Relaxed structures: In0.0625Ga0.9375As/In0.4375Al0.4375Ga0.125As on GaAs(001)

Each layer is strained to the substrate's lattice, and an alloy is one quasirandom cell.

A superlattice of the two layers (Al11As48Ga24In13), relaxed in r2SCAN:
96
Lattice="7.9917 0 0 0 7.9917 0 0 0 35.2131" pbc="T T T"
Ga 0.012 4.013 0.709
In 0.009 7.967 0.691
Ga 3.98 7.972 0.738
Ga 3.983 4.009 0.76
As 6.005 4.017 2.142
As 1.985 3.998 2.17
As 2.074 7.987 2.238
As 5.912 7.973 2.209
Ga 2.005 2.01 3.601
Ga 5.983 2.012 3.567
Ga 2.006 5.979 3.608
Ga 5.983 5.981 3.604
As 4.002 2.009 5.004
As 7.982 1.997 4.99
As 3.996 5.982 5.019
As 7.989 5.994 5.004
Ga 3.997 0.003 6.415
Ga 7.988 0.002 6.414
Ga 3.997 3.993 6.411
Ga 7.988 3.993 6.412
As 1.995 0.002 7.832
As 5.994 0 7.834
As 2.009 3.993 7.813
As 5.98 3.994 7.815
Ga 2.009 2.009 9.236
Ga 5.98 2.009 9.234
Ga 2.01 5.982 9.236
Ga 5.98 5.981 9.234
As 7.989 2.085 10.606
As 7.988 5.907 10.61
As 3.996 1.989 10.67
As 3.997 6.002 10.674
Ga 3.998 0.003 12.11
In 7.985 0.003 12.125
Ga 3.999 3.993 12.07
Ga 7.988 3.993 12.109
As 2.022 3.994 13.5
As 5.968 3.987 13.517
As 2.095 0.001 13.615
As 5.893 0.01 13.633
Ga 2.038 2.028 14.963
Ga 5.947 2.029 15.004
Ga 2.04 5.963 14.957
Ga 5.949 5.964 14.966
As 0.017 2.081 16.329
As 0.003 5.91 16.297
As 3.99 5.983 16.437
As 3.97 2.008 16.47
Al 0.021 4.011 17.805
Al 3.977 4.01 17.864
In 0.023 7.977 17.857
Al 3.972 7.977 17.874
As 6.012 4 19.18
As 5.899 0.005 19.337
As 1.983 4.089 19.268
As 2.092 7.902 19.425
In 2.009 2.053 20.888
In 5.989 2.06 20.893
Al 2.007 5.939 20.858
In 5.987 5.941 20.896
As 0.117 5.9 22.389
As 3.876 5.874 22.399
As 0.005 2.094 22.517
As 3.998 2.098 22.53
Ga 0.044 4.034 23.969
Al 3.971 4.027 23.963
In 3.959 7.946 23.964
In 0.039 7.956 23.971
As 5.989 4.115 25.332
As 2.022 4.01 25.446
As 5.994 7.889 25.54
As 1.999 0.005 25.65
In 5.976 2.063 26.947
Al 5.982 5.942 26.945
Ga 2.012 2.058 26.952
Al 2.012 5.951 26.951
As 0.003 5.867 28.32
As 0.106 2.11 28.437
As 3.995 5.974 28.39
As 3.887 2.006 28.506
Al 0.044 4.031 29.903
Al 3.964 4.026 29.863
In 0.041 7.949 29.873
Al 3.956 7.951 29.862
As 5.981 3.998 31.204
As 2.027 4.119 31.341
As 5.889 7.99 31.312
As 2.107 7.872 31.447
In 2.042 2.033 32.892
In 5.944 2.037 32.892
Al 2.043 5.956 32.94
In 5.947 5.955 32.901
As 0.087 5.889 34.37
As 7.987 2.096 34.453
As 3.908 5.976 34.518
As 3.993 2.007 34.595
